Relaxed structures: R-3m Sb(0001) on P-3m1 La2O3(0001)

3 cells of Sb(0001) on 4 of La2O3(0001), with [1-100] along [11-20]; the film is strained by +4.7% and +4.7% in the plane and −6.5% along its normal. The learned potential PET-MAD placed the film on the substrate, for up to three pairs of terminations. DFT then relaxed up to 6 Å on each side of the interface, with the rest of the substrate held and the rest of the film rigid, and the same atoms of each slab alone.

The strained slab of R-3m Sb(0001) alone (Sb24), relaxed in r2SCAN+rVV10:
24
Lattice="7.8482 0 0 -3.9241 6.7967 0 0 0 25.6" pbc="T T F"
Sb 3.259 1.094 6.674
Sb -0.666 3.359 6.674
Sb 3.259 5.624 6.674
Sb 5.875 1.093 8.117
Sb 1.951 3.359 8.117
Sb -1.973 5.625 8.117
Sb 0.643 1.089 10.333
Sb 4.566 3.355 10.333
Sb 0.643 5.62 10.333
Sb 3.259 1.088 11.752
Sb -0.665 3.354 11.752
Sb 3.259 5.62 11.752
Sb 5.872 1.088 13.844
Sb 1.948 3.353 13.844
Sb -1.977 5.619 13.844
Sb 0.643 1.089 15.255
Sb 4.567 3.354 15.255
Sb 0.643 5.62 15.255
Sb 3.261 1.09 17.484
Sb -0.663 3.356 17.484
Sb 3.261 5.622 17.484
Sb 5.875 1.088 18.894
Sb 1.951 3.354 18.894
Sb -1.973 5.619 18.894
